Relaxed structures: amorphous Sr0.6P0.4O1.6 on 4H-SiC

The learned potential PET-MAD made the insulator by melting and quenching. DFT then relaxed each cell, the stacks only partly.

A periodic stack with two interfaces, and hydrogen caps where the channel is cut (C120H24O76P16Si120Sr24), relaxed in r2SCAN:
380
Lattice="9.2284 5.328 0 -9.2284 5.328 0 0 0 47.823" pbc="T T T"
Si -3.057 5.275 0.004
Si -4.608 2.675 0.343
Si 0.006 5.333 0.427
C 7.657 4.423 0.549
C 0.017 1.745 0.634
C -3.037 1.8 0.557
C -7.68 4.449 0.582
C 4.585 4.465 0.568
C -6.13 7.109 0.606
C -3.101 7.083 0.561
C 0.015 7.135 0.569
C 3.065 7.108 0.607
C -4.611 4.44 0.679
C -1.521 4.435 0.701
C 1.518 4.4 0.699
Si 7.675 4.433 2.45
Si -3.059 1.773 2.51
Si 0.007 1.764 2.49
Si -7.689 4.449 2.471
Si 4.613 4.436 2.461
Si -6.149 7.103 2.473
Si -3.088 7.108 2.456
Si -0.004 7.125 2.524
Si 3.072 7.106 2.535
Si -1.536 4.434 2.568
Si 1.54 4.417 2.566
Si -4.62 4.451 2.551
C -1.538 0.888 3.142
C 1.538 0.888 3.142
C -6.152 3.552 3.142
C -3.076 3.552 3.142
C 0 3.552 3.142
C 3.076 3.552 3.142
C 6.152 3.552 3.142
C -4.614 6.216 3.142
C -1.538 6.216 3.142
C 1.538 6.216 3.142
C 4.614 6.216 3.142
C 0 8.88 3.142
Si -1.538 0.888 5.036
Si 1.538 0.888 5.036
Si -6.152 3.552 5.036
Si -3.076 3.552 5.036
Si 0 3.552 5.036
Si 3.076 3.552 5.036
Si 6.152 3.552 5.036
Si -4.614 6.216 5.036
Si -1.538 6.216 5.036
Si 1.538 6.216 5.036
Si 4.614 6.216 5.036
Si 0 8.88 5.036
C -3.076 1.776 5.666
C 0 1.776 5.666
C 3.076 1.776 5.666
C -7.69 4.44 5.666
C -4.614 4.44 5.666
C -1.538 4.44 5.666
C 1.538 4.44 5.666
C 4.614 4.44 5.666
C 7.69 4.44 5.666
C -3.076 7.104 5.666
C 0 7.104 5.666
C 3.076 7.104 5.666
Si -3.076 1.776 7.554
Si 0 1.776 7.554
Si 3.076 1.776 7.554
Si -7.69 4.44 7.554
Si -4.614 4.44 7.554
Si -1.538 4.44 7.554
Si 1.538 4.44 7.554
Si 4.614 4.44 7.554
Si 7.69 4.44 7.554
Si -3.076 7.104 7.554
Si 0 7.104 7.554
Si 3.076 7.104 7.554
C 0 0 8.178
C -4.614 2.664 8.178
C -1.538 2.664 8.178
C 1.538 2.664 8.178
C 4.614 2.664 8.178
C -6.152 5.328 8.178
C -3.076 5.328 8.178
C 0 5.328 8.178
C 3.076 5.328 8.178
C 6.152 5.328 8.178
C -1.538 7.992 8.178
C 1.538 7.992 8.178
Si 0 0 10.071
Si -4.614 2.664 10.071
Si -1.538 2.664 10.071
Si 1.538 2.664 10.071
Si 4.614 2.664 10.071
Si -6.152 5.328 10.071
Si -3.076 5.328 10.071
Si 0 5.328 10.071
Si 3.076 5.328 10.071
Si 6.152 5.328 10.071
Si -1.538 7.992 10.071
Si 1.538 7.992 10.071
C -3.076 1.776 10.702
C 0 1.776 10.702
C 3.076 1.776 10.702
C -7.69 4.44 10.702
C -4.614 4.44 10.702
C -1.538 4.44 10.702
C 1.538 4.44 10.702
C 4.614 4.44 10.702
C 7.69 4.44 10.702
C -3.076 7.104 10.702
C 0 7.104 10.702
C 3.076 7.104 10.702
H -3.076 1.776 11.772
H 0 1.776 11.772
H 3.076 1.776 11.772
H -7.69 4.44 11.772
H -4.614 4.44 11.772
H -1.538 4.44 11.772
H 1.538 4.44 11.772
H 4.614 4.44 11.772
H 7.69 4.44 11.772
H -3.076 7.104 11.772
H 0 7.104 11.772
H 3.076 7.104 11.772
H -3.076 1.776 15.632
H 0 1.776 15.632
H 3.076 1.776 15.632
H -7.69 4.44 15.632
H -4.614 4.44 15.632
H -1.538 4.44 15.632
H 1.538 4.44 15.632
H 4.614 4.44 15.632
H 7.69 4.44 15.632
H -3.076 7.104 15.632
H 0 7.104 15.632
H 3.076 7.104 15.632
C -3.076 1.776 16.702
C 0 1.776 16.702
C 3.076 1.776 16.702
C -7.69 4.44 16.702
C -4.614 4.44 16.702
C -1.538 4.44 16.702
C 1.538 4.44 16.702
C 4.614 4.44 16.702
C 7.69 4.44 16.702
C -3.076 7.104 16.702
C 0 7.104 16.702
C 3.076 7.104 16.702
Si 0 0 17.333
Si -4.614 2.664 17.333
Si -1.538 2.664 17.333
Si 1.538 2.664 17.333
Si 4.614 2.664 17.333
Si -6.152 5.328 17.333
Si -3.076 5.328 17.333
Si 0 5.328 17.333
Si 3.076 5.328 17.333
Si 6.152 5.328 17.333
Si -1.538 7.992 17.333
Si 1.538 7.992 17.333
C 0 0 19.227
C -4.614 2.664 19.227
C -1.538 2.664 19.227
C 1.538 2.664 19.227
C 4.614 2.664 19.227
C -6.152 5.328 19.227
C -3.076 5.328 19.227
C 0 5.328 19.227
C 3.076 5.328 19.227
C 6.152 5.328 19.227
C -1.538 7.992 19.227
C 1.538 7.992 19.227
Si -3.076 1.776 19.85
Si 0 1.776 19.85
Si 3.076 1.776 19.85
Si -7.69 4.44 19.85
Si -4.614 4.44 19.85
Si -1.538 4.44 19.85
Si 1.538 4.44 19.85
Si 4.614 4.44 19.85
Si 7.69 4.44 19.85
Si -3.076 7.104 19.85
Si 0 7.104 19.85
Si 3.076 7.104 19.85
C -3.076 1.776 21.738
C 0 1.776 21.738
C 3.076 1.776 21.738
C -7.69 4.44 21.738
C -4.614 4.44 21.738
C -1.538 4.44 21.738
C 1.538 4.44 21.738
C 4.614 4.44 21.738
C 7.69 4.44 21.738
C -3.076 7.104 21.738
C 0 7.104 21.738
C 3.076 7.104 21.738
Si -1.538 0.888 22.369
Si 1.538 0.888 22.369
Si -6.152 3.552 22.369
Si -3.076 3.552 22.369
Si 0 3.552 22.369
Si 3.076 3.552 22.369
Si 6.152 3.552 22.369
Si -4.614 6.216 22.369
Si -1.538 6.216 22.369
Si 1.538 6.216 22.369
Si 4.614 6.216 22.369
Si 0 8.88 22.369
C -1.538 0.888 24.262
C 1.538 0.888 24.262
C -6.152 3.552 24.262
C -3.076 3.552 24.262
C 0 3.552 24.262
C 3.076 3.552 24.262
C 6.152 3.552 24.262
C -4.614 6.216 24.262
C -1.538 6.216 24.262
C 1.538 6.216 24.262
C 4.614 6.216 24.262
C 0 8.88 24.262
Si 0.002 1.771 24.829
Si -3.072 1.774 24.852
Si 3.071 1.775 24.883
Si -4.607 4.441 24.903
Si -1.534 4.439 24.874
Si 4.614 4.426 24.892
Si 7.694 4.448 24.877
Si 1.541 4.452 24.921
Si -3.082 7.099 24.911
Si -0.002 7.099 24.933
Si 3.067 7.105 24.898
Si 1.541 9.764 24.918
C 0.01 1.767 26.657
C -1.52 4.409 26.743
C 6.158 7.094 26.719
C 3.048 1.781 26.764
C -4.587 4.436 26.835
C 4.62 4.404 26.799
C 7.71 4.471 26.751
C -3.095 7.084 26.804
C 3.066 7.115 26.801
C -7.671 4.433 26.863
C 1.552 4.47 26.904
C -0.01 7.094 26.852
Si -1.515 2.622 27.281
Si 1.494 2.655 27.341
Si 6.17 5.314 27.321
Si 4.636 7.976 27.339
Si 0.007 0.027 27.359
Si -3.009 5.311 27.419
Si -6.119 5.358 27.43
Si 3.134 5.354 27.435
Si -4.647 7.944 27.444
Si -0.054 5.314 27.492
Si -1.568 8.032 27.455
Si 1.518 7.981 27.508
O -1.342 2.398 28.928
O 0.03 0.334 29.013
O 1.153 2.578 28.971
O -2.768 5.212 29.044
O -5.928 5.544 29.042
O 5.989 5.484 28.989
O 4.756 7.713 28.993
O -1.695 8.267 28.979
O 4.322 2.522 29.096
O -0.302 5.136 29.124
O 3.49 5.556 29.101
O 1.537 7.951 29.147
P -0.046 1.791 29.615
P 4.788 6.284 29.627
P -1.586 5.204 30.13
P -5.467 6.67 30.109
P 1.661 8.039 30.745
O 2.582 1.693 30.922
O -4.286 6.205 30.891
O -1.442 6.454 30.924
O -1.726 4.023 31.041
O -0.134 1.843 31.074
O 5.004 6.329 31.081
Sr -2.701 8.51 31.056
O 2.931 8.718 31.121
O 0.401 8.949 31.122
O 1.484 6.674 31.349
O 4.358 3.661 32.107
O 7.959 4.952 32.351
Sr -2.194 1.903 32.604
P 0.071 9.601 32.599
Sr -5.404 4.951 32.814
Sr 3.33 5.776 32.914
O -7.989 5.142 32.995
Sr -0.308 6.056 33.141
Sr 1.376 2.294 33.329
O -3.152 7.661 33.392
P 4.656 2.974 33.457
O -0.073 8.441 33.565
O -4.211 2.561 33.743
O 1.406 4.607 33.763
O -5.573 7.191 33.776
O 4.649 4.09 34.528
O -0.908 2.026 34.897
O -5.528 4.158 35.13
O 3.08 7.083 35.107
P 4.284 8.066 35.117
O -0.004 6.656 35.554
Sr -2.466 8.544 35.556
Sr 1.298 9.02 35.841
O 1.155 0.956 35.902
P -0.362 1.103 36.034
O 8.218 5.033 36.014
Sr 2.049 5.086 36.06
O -4.017 2.48 36.303
O -2.192 6.171 36.694
P -0.683 6.505 36.941
Sr -1.973 3.693 36.953
O 3.057 3.097 37.059
O -0.68 1.711 37.438
O -0.611 7.881 37.6
O 5.533 3.476 37.678
O -0.011 5.322 37.653
P 4.053 3.742 38.038
O 2.514 8.673 37.991
O 3.759 5.237 38.164
Sr 1.567 1.811 38.685
Sr -3.769 6.231 38.757
Sr 4.595 7.51 38.804
Sr 7.642 4.48 38.862
O -2.982 3.971 39.039
O 0.801 10.109 39.213
P -7.056 4.093 39.285
O 3.791 2.948 39.358
O -6.014 5.236 39.519
O -2.064 8.027 40.352
O 2.326 8.42 40.465
O 5.994 5.499 40.596
O 0.711 2.904 40.849
O -3.559 6.329 41.246
Sr -1.955 3.877 41.27
O -4.002 2.41 41.383
Sr 4.368 3.306 41.53
Sr 1.494 6.389 41.642
P -2.251 7.133 41.569
O -1.039 6.212 41.792
P 5.371 6.262 41.776
Sr -5.334 4.511 42.021
O 3.945 5.683 42.031
O 2.432 1.668 42.333
P 1.283 2.728 42.267
O 1.932 4.068 42.746
O -2.588 7.995 42.833
O 6.144 6.061 43.107
O 0.162 2.399 43.275
O -3.288 4.489 43.28
O 1.981 9.086 43.824
O 1.484 6.644 44.052
Sr 4.076 5.043 44.631
Sr -1.57 9.707 44.59
Sr -7.546 6.125 44.744
Sr -3.439 6.469 44.727
P 2.208 7.841 44.691
Sr -3.165 2.79 44.826
O 3.696 7.548 44.867
Sr 0.457 4.364 44.968
O 4.607 2.839 46.053
O 6.046 5.502 46.083
O -1.599 7.83 46.076
O 1.544 8.072 46.113
O -0.031 10.616 46.137
O 1.585 2.693 46.194
O -1.219 2.86 46.187
O -5.898 5.314 46.177
O -2.963 4.913 46.287
O 2.551 5.348 46.28
Si 4.589 2.694 47.661
Si 6.119 5.338 47.696
Si 9.209 5.316 47.74
Si -1.591 7.962 47.678
Si 1.551 2.615 47.786
Si -1.423 2.692 47.754
Si -6.111 5.346 47.751
Si 2.994 5.308 47.808
Si 1.564 8.038 47.764

A periodic stack with two interfaces, and hydrogen caps where the channel is cut (C120H24O76P16Si120Sr24), relaxed in r2SCAN:
380
Lattice="9.2284 5.328 0 -9.2284 5.328 0 0 0 48.8067" pbc="T T T"
Si 0.012 5.298 0.039
Si 1.499 7.942 0.012
Si 4.623 7.975 0.001
Si -0.037 0.048 0.079
Si -1.561 2.633 0.136
Si 6.147 5.339 0.075
Si -1.487 7.99 0.065
C 1.526 9.771 0.51
C -4.626 4.442 0.634
C -1.593 4.432 0.582
C 1.553 4.432 0.642
C 4.61 4.465 0.604
C -6.139 7.109 0.555
C -3.056 7.103 0.559
C 3.051 7.105 0.589
C -0.007 1.788 0.698
C -0.001 7.091 0.685
C 6.143 7.089 0.702
C -1.542 9.76 0.661
Si 0.002 1.78 2.548
Si 3.082 1.78 2.474
Si -7.689 4.441 2.495
Si -4.612 4.444 2.515
Si -1.554 4.439 2.509
Si 1.549 4.438 2.5
Si 4.608 4.446 2.497
Si 7.686 4.438 2.542
Si -3.074 7.1 2.493
Si 0.005 7.099 2.542
Si 3.067 7.098 2.491
Si 6.147 7.098 2.552
C -1.538 0.888 3.142
C 1.538 0.888 3.142
C -6.152 3.552 3.142
C -3.076 3.552 3.142
C 0 3.552 3.142
C 3.076 3.552 3.142
C 6.152 3.552 3.142
C -4.614 6.216 3.142
C -1.538 6.216 3.142
C 1.538 6.216 3.142
C 4.614 6.216 3.142
C 0 8.88 3.142
Si -1.538 0.888 5.036
Si 1.538 0.888 5.036
Si -6.152 3.552 5.036
Si -3.076 3.552 5.036
Si 0 3.552 5.036
Si 3.076 3.552 5.036
Si 6.152 3.552 5.036
Si -4.614 6.216 5.036
Si -1.538 6.216 5.036
Si 1.538 6.216 5.036
Si 4.614 6.216 5.036
Si 0 8.88 5.036
C -3.076 1.776 5.666
C 0 1.776 5.666
C 3.076 1.776 5.666
C -7.69 4.44 5.666
C -4.614 4.44 5.666
C -1.538 4.44 5.666
C 1.538 4.44 5.666
C 4.614 4.44 5.666
C 7.69 4.44 5.666
C -3.076 7.104 5.666
C 0 7.104 5.666
C 3.076 7.104 5.666
Si -3.076 1.776 7.554
Si 0 1.776 7.554
Si 3.076 1.776 7.554
Si -7.69 4.44 7.554
Si -4.614 4.44 7.554
Si -1.538 4.44 7.554
Si 1.538 4.44 7.554
Si 4.614 4.44 7.554
Si 7.69 4.44 7.554
Si -3.076 7.104 7.554
Si 0 7.104 7.554
Si 3.076 7.104 7.554
C 0 0 8.178
C -4.614 2.664 8.178
C -1.538 2.664 8.178
C 1.538 2.664 8.178
C 4.614 2.664 8.178
C -6.152 5.328 8.178
C -3.076 5.328 8.178
C 0 5.328 8.178
C 3.076 5.328 8.178
C 6.152 5.328 8.178
C -1.538 7.992 8.178
C 1.538 7.992 8.178
Si 0 0 10.071
Si -4.614 2.664 10.071
Si -1.538 2.664 10.071
Si 1.538 2.664 10.071
Si 4.614 2.664 10.071
Si -6.152 5.328 10.071
Si -3.076 5.328 10.071
Si 0 5.328 10.071
Si 3.076 5.328 10.071
Si 6.152 5.328 10.071
Si -1.538 7.992 10.071
Si 1.538 7.992 10.071
C -3.076 1.776 10.702
C 0 1.776 10.702
C 3.076 1.776 10.702
C -7.69 4.44 10.702
C -4.614 4.44 10.702
C -1.538 4.44 10.702
C 1.538 4.44 10.702
C 4.614 4.44 10.702
C 7.69 4.44 10.702
C -3.076 7.104 10.702
C 0 7.104 10.702
C 3.076 7.104 10.702
H -3.076 1.776 11.772
H 0 1.776 11.772
H 3.076 1.776 11.772
H -7.69 4.44 11.772
H -4.614 4.44 11.772
H -1.538 4.44 11.772
H 1.538 4.44 11.772
H 4.614 4.44 11.772
H 7.69 4.44 11.772
H -3.076 7.104 11.772
H 0 7.104 11.772
H 3.076 7.104 11.772
H -3.076 1.776 15.632
H 0 1.776 15.632
H 3.076 1.776 15.632
H -7.69 4.44 15.632
H -4.614 4.44 15.632
H -1.538 4.44 15.632
H 1.538 4.44 15.632
H 4.614 4.44 15.632
H 7.69 4.44 15.632
H -3.076 7.104 15.632
H 0 7.104 15.632
H 3.076 7.104 15.632
C -3.076 1.776 16.702
C 0 1.776 16.702
C 3.076 1.776 16.702
C -7.69 4.44 16.702
C -4.614 4.44 16.702
C -1.538 4.44 16.702
C 1.538 4.44 16.702
C 4.614 4.44 16.702
C 7.69 4.44 16.702
C -3.076 7.104 16.702
C 0 7.104 16.702
C 3.076 7.104 16.702
Si 0 0 17.333
Si -4.614 2.664 17.333
Si -1.538 2.664 17.333
Si 1.538 2.664 17.333
Si 4.614 2.664 17.333
Si -6.152 5.328 17.333
Si -3.076 5.328 17.333
Si 0 5.328 17.333
Si 3.076 5.328 17.333
Si 6.152 5.328 17.333
Si -1.538 7.992 17.333
Si 1.538 7.992 17.333
C 0 0 19.227
C -4.614 2.664 19.227
C -1.538 2.664 19.227
C 1.538 2.664 19.227
C 4.614 2.664 19.227
C -6.152 5.328 19.227
C -3.076 5.328 19.227
C 0 5.328 19.227
C 3.076 5.328 19.227
C 6.152 5.328 19.227
C -1.538 7.992 19.227
C 1.538 7.992 19.227
Si -3.076 1.776 19.85
Si 0 1.776 19.85
Si 3.076 1.776 19.85
Si -7.69 4.44 19.85
Si -4.614 4.44 19.85
Si -1.538 4.44 19.85
Si 1.538 4.44 19.85
Si 4.614 4.44 19.85
Si 7.69 4.44 19.85
Si -3.076 7.104 19.85
Si 0 7.104 19.85
Si 3.076 7.104 19.85
C -3.076 1.776 21.738
C 0 1.776 21.738
C 3.076 1.776 21.738
C -7.69 4.44 21.738
C -4.614 4.44 21.738
C -1.538 4.44 21.738
C 1.538 4.44 21.738
C 4.614 4.44 21.738
C 7.69 4.44 21.738
C -3.076 7.104 21.738
C 0 7.104 21.738
C 3.076 7.104 21.738
Si -1.538 0.888 22.369
Si 1.538 0.888 22.369
Si -6.152 3.552 22.369
Si -3.076 3.552 22.369
Si 0 3.552 22.369
Si 3.076 3.552 22.369
Si 6.152 3.552 22.369
Si -4.614 6.216 22.369
Si -1.538 6.216 22.369
Si 1.538 6.216 22.369
Si 4.614 6.216 22.369
Si 0 8.88 22.369
C -1.538 0.888 24.262
C 1.538 0.888 24.262
C -6.152 3.552 24.262
C -3.076 3.552 24.262
C 0 3.552 24.262
C 3.076 3.552 24.262
C 6.152 3.552 24.262
C -4.614 6.216 24.262
C -1.538 6.216 24.262
C 1.538 6.216 24.262
C 4.614 6.216 24.262
C 0 8.88 24.262
Si -7.691 4.44 24.847
Si 6.144 7.102 24.834
Si 0 1.781 24.85
Si 3.082 1.781 24.874
Si -4.62 4.441 24.899
Si -1.537 4.445 24.887
Si 1.541 4.442 24.913
Si 4.608 4.439 24.915
Si -3.07 7.099 24.947
Si -0.001 7.098 24.938
Si 3.075 7.097 24.896
Si -1.538 9.757 24.894
C -0.014 1.784 26.738
C 3.077 1.784 26.743
C -7.7 4.461 26.691
C 6.134 7.096 26.689
C -4.637 4.435 26.825
C -1.545 4.427 26.759
C 1.538 4.434 26.82
C 4.599 4.442 26.827
C 0.011 7.097 26.841
C 3.077 7.095 26.77
C -1.538 9.764 26.826
C -3.071 7.093 26.86
Si -1.568 2.66 27.252
Si 1.541 2.66 27.321
Si -9.212 5.329 27.28
Si -6.186 5.34 27.313
Si 6.135 5.329 27.307
Si 4.595 7.972 27.327
Si 1.571 8.039 27.418
Si 4.603 2.657 27.488
Si -3.064 5.288 27.503
Si -0.021 5.298 27.481
Si 3.052 5.351 27.525
Si -1.516 7.972 27.549
O 0.224 0.173 28.98
O -1.784 2.435 28.952
O 1.471 2.357 29.026
O -6.447 5.529 28.989
O 6.179 5.612 29.026
O 4.881 7.789 29.021
O 1.754 8.303 28.962
O 4.473 2.656 29.086
O -3.016 5.08 29.077
O -0.079 5.16 29.08
O 2.983 5.437 29.125
O -1.479 8.08 29.167
P 1.515 0.874 29.562
P 6.143 7.093 29.564
Sr 1.032 6.766 30.417
Sr -3.171 6.899 30.535
Sr -1.08 3.898 30.891
Sr 3.582 3.976 30.906
Sr 7.78 4.562 30.939
O 1.446 0.847 31.031
O -2.923 1.782 31.043
O 5.787 3.613 31.846
O 1.134 4.927 32.012
O 0.053 8.213 32.138
O -2.647 5.163 32.21
O 0.088 2.846 32.893
P 1.132 3.957 33.224
O 2.549 3.326 33.27
O -4.909 5.09 33.333
Sr -7.18 6.241 33.349
O -0.508 10.305 33.326
P 0.173 8.908 33.502
P -3.368 5.088 33.571
Sr 4 8.027 33.759
O 1.665 9.114 33.926
Sr -3.143 8.771 34.196
O -3.023 3.745 34.272
O -2.982 6.292 34.436
O 0.758 4.622 34.555
O 5.509 6.061 34.644
O -0.548 8.14 34.606
Sr -1.224 1.693 34.712
O 1.059 1.4 35.463
O 4.138 4.32 35.829
P 4.527 5.777 35.794
Sr -0.97 6.078 35.813
O 3.415 6.799 35.804
O 8.057 5.085 36.415
Sr 1.933 3.299 36.478
Sr -7.829 4.728 36.528
O -2.506 8.215 36.668
O 5.426 6.068 37.143
P -1.528 9.209 37.255
O -0.078 4.387 37.472
O -6.009 6.253 37.716
O -0.285 8.572 37.857
O -1.845 5.925 38.304
O 6.876 4.497 38.548
P 5.516 5.392 38.563
O 4.355 4.463 38.818
P -0.743 4.953 38.751
Sr -3.786 7.283 38.773
O 1.684 2.409 39.014
P -6.764 6.39 39.06
O -7.824 5.255 39.192
O -1.36 3.814 39.587
O 0.336 5.699 39.585
O 5.832 6.441 39.566
Sr -0.662 1.48 39.738
O -5.736 6.403 40.199
Sr 0.816 8.079 40.156
Sr 2.286 4.447 40.406
O 2.999 6.956 40.877
O -3.392 8.374 40.994
O 0.532 3.273 41.684
O -4.512 3.355 41.8
O -0.984 8.186 41.758
O -1.669 1.268 41.878
Sr -2.029 3.632 41.882
Sr 5.466 5.585 41.914
P 3.409 7.88 42.065
P -2.461 8.003 42.156
O 2.274 8.898 42.31
Sr -5.433 5.739 42.584
O 2.838 3.38 42.715
O -2.803 6.598 42.729
P 1.399 2.821 42.876
O 1.5 1.283 42.964
O 3.709 6.917 43.244
O -2.715 9.067 43.298
Sr -0.355 10.377 43.301
O 0.783 3.387 44.172
O -1.563 1.039 45.149
O -4.662 4.115 45.09
O -4.934 6.499 45.182
O -0.402 6.764 45.265
Sr -2.863 7.735 45.312
O 0.19 9.142 45.334
Sr -0.874 4.171 45.63
Sr 3.333 7.313 45.603
Sr 2.883 3.336 45.668
P -4.757 5.256 46.063
P -0.001 7.915 46.158
P -1.565 0.925 46.622
O -3.409 5.39 46.982
O 4.803 2.843 47.137
O -5.949 5.204 47.087
O 3.093 5.338 47.082
O 1.281 7.805 47.107
O -0.314 0.233 47.233
O -1.592 2.381 47.247
O -4.471 2.647 47.245
O 1.348 2.625 47.175
O 6.424 5.481 47.188
O -1.229 8.101 47.189
O -0.04 5.318 47.284
Si 4.644 2.717 48.719
Si 3.058 5.325 48.691
Si 1.506 2.675 48.754
Si -6.123 5.33 48.782
Si -3.142 5.329 48.76
